Relaxed crystal structures

Ba11Bi9O30 (P-1), relaxed in r2SCAN:
{"group": "P-1", "cell": {"a": 8.767, "b": 10.662, "c": 10.698, "alpha": 80.28, "beta": 66.08, "gamma": 66.43}, "sites": [["Ba", "1a", 0, 0, 0], ["Ba", "2i", 0.0402, 0.3047, 0.1079], ["Ba", "2i", 0.1526, 0.895, 0.3015], ["Ba", "2i", 0.2482, 0.5022, 0.4999], ["Ba", "2i", 0.3609, 0.0935, 0.696], ["Ba", "2i", 0.4488, 0.6932, 0.9009], ["Bi", "1d", 0.5, 0, 0], ["Bi", "2i", 0.0977, 0.596, 0.2049], ["Bi", "2i", 0.1987, 0.2002, 0.4014], ["Bi", "2i", 0.306, 0.7947, 0.5955], ["Bi", "2i", 0.3945, 0.3969, 0.8017], ["O", "2i", 0.0084, 0.2048, 0.8502], ["O", "2i", 0.0294, 0.3439, 0.5855], ["O", "2i", 0.0677, 0.7779, 0.6014], ["O", "2i", 0.1344, 0.4387, 0.7788], ["O", "2i", 0.1998, 0.3871, 0.2657], ["O", "2i", 0.2301, 0.5288, 0.9953], ["O", "2i", 0.2105, 0.0054, 0.531], ["O", "2i", 0.1841, 0.8479, 0.7976], ["O", "2i", 0.2956, 0.9423, 0.0206], ["O", "2i", 0.3391, 0.6178, 0.1874], ["O", "2i", 0.3739, 0.2007, 0.9234], ["O", "2i", 0.3563, 0.0716, 0.2093], ["O", "2i", 0.3994, 0.5857, 0.6577], ["O", "2i", 0.4355, 0.7383, 0.3853], ["O", "2i", 0.4544, 0.183, 0.4203]]}

Ba2Bi (I4/mmm), relaxed in r2SCAN:
{"group": "I4/mmm", "cell": {"a": 5.322, "c": 19.27}, "sites": [["Ba", "4c", 0, 0.5, 0], ["Ba", "4e", 0, 0, 0.1795], ["Bi", "4e", 0, 0, 0.3657]]}

Ba2Bi (I4/mmm), relaxed in PBEsol:
{"group": "I4/mmm", "cell": {"a": 5.205, "c": 19.019}, "sites": [["Ba", "4c", 0, 0.5, 0], ["Ba", "4e", 0, 0, 0.18], ["Bi", "4e", 0, 0, 0.3663]]}

BaSn2Bi (Cm), relaxed in r2SCAN:
{"group": "Cm", "cell": {"a": 12.767, "b": 7.392, "c": 12.069, "beta": 110.28}, "sites": [["Ba", "2a", 0, 0, 0], ["Ba", "2a", 0.1513, 0, 0.4627], ["Ba", "2a", 0.4124, 0, 0.2492], ["Ba", "2a", 0.568, 0, 0.7178], ["Sn", "2a", 0.6914, 0, 0.4892], ["Sn", "2a", 0.8795, 0, 0.239], ["Sn", "4b", 0.1748, 0.2982, 0.2397], ["Sn", "4b", 0.3141, 0.2113, 0.7456], ["Sn", "4b", 0.3908, 0.2989, 0.4859], ["Bi", "2a", 0.0918, 0, 0.7341], ["Bi", "2a", 0.4874, 0, 0.9841], ["Bi", "4b", 0.245, 0.2593, 0.9886]]}

Ba2Cd3Bi4 (Cmce), relaxed in r2SCAN:
{"group": "Cmce", "cell": {"a": 7.02, "b": 17.606, "c": 9.397}, "sites": [["Ba", "8f", 0, 0.1172, 0.4237], ["Cd", "4a", 0, 0, 0], ["Cd", "8e", 0.25, 0.2808, 0.25], ["Bi", "8e", 0.25, 0.449, 0.25], ["Bi", "8f", 0, 0.1873, 0.0582]]}

Ba2Bi3 (Immm), relaxed in r2SCAN:
{"group": "Immm", "cell": {"a": 4.822, "b": 7.965, "c": 10.246}, "sites": [["Ba", "4i", 0, 0, 0.2762], ["Bi", "2b", 0, 0.5, 0.5], ["Bi", "4g", 0, 0.2957, 0]]}

Li4Ba3Bi4 (Immm), relaxed in r2SCAN:
{"group": "Immm", "cell": {"a": 5.11, "b": 7.858, "c": 16.822}, "sites": [["Li", "8l", 0, 0.3074, 0.3243], ["Ba", "2a", 0, 0, 0], ["Ba", "4j", 0.5, 0, 0.3689], ["Bi", "4h", 0, 0.1918, 0.5], ["Bi", "4i", 0, 0, 0.2137]]}

BaBiO3 (C2/m), relaxed in r2SCAN:
{"group": "C2/m", "cell": {"a": 10.641, "b": 6.15, "c": 6.207, "beta": 125.33}, "sites": [["Ba", "4i", 0.2489, 0, 0.7425], ["Bi", "2a", 0, 0, 0], ["Bi", "2d", 0, 0.5, 0.5], ["O", "4i", 0.2606, 0, 0.1886], ["O", "8j", 0.0396, 0.2577, 0.3011]]}

Ba4PbBi3O12 (C2/m), relaxed in r2SCAN:
{"group": "C2/m", "cell": {"a": 10.641, "b": 6.131, "c": 10.624, "beta": 109.01}, "sites": [["Ba", "4i", 0.1258, 0, 0.3738], ["Ba", "4i", 0.3706, 0, 0.12], ["Pb", "2a", 0, 0, 0], ["Bi", "2d", 0, 0.5, 0.5], ["Bi", "4i", 0.2518, 0, 0.7507], ["O", "4i", 0.098, 0, 0.8451], ["O", "4i", 0.407, 0, 0.6628], ["O", "8j", 0.1425, 0.2514, 0.1093], ["O", "8j", 0.1468, 0.2456, 0.6121]]}

Ba5In4Bi5 (P4nc), relaxed in r2SCAN:
{"group": "P4nc", "cell": {"a": 10.7, "c": 9.105}, "sites": [["Ba", "2a", 0, 0, 0], ["Ba", "8c", 0.1043, 0.3112, 0.3223], ["In", "8c", 0.0737, 0.8174, 0.6651], ["Bi", "2a", 0, 0, 0.3862], ["Bi", "8c", 0.1117, 0.6906, 0.0054]]}

Ba5Bi3 (P63/mcm), relaxed in r2SCAN:
{"group": "P6_3/mcm", "cell": {"a": 10.242, "c": 7.966}, "sites": [["Ba", "4d", "1/3", "2/3", 0], ["Ba", "6g", 0.2546, 0, 0.25], ["Bi", "6g", 0.6091, 0, 0.25]]}

Ba5PbBi2 (Cmcm), relaxed in r2SCAN:
{"group": "Cmcm", "cell": {"a": 17.994, "b": 10.324, "c": 7.94}, "sites": [["Ba", "8e", 0.3369, 0, 0], ["Ba", "4c", 0, 0.2779, 0.25], ["Ba", "8g", 0.1392, 0.8602, 0.25], ["Pb", "4c", 0, 0.6254, 0.25], ["Bi", "8g", 0.3111, 0.6883, 0.25]]}
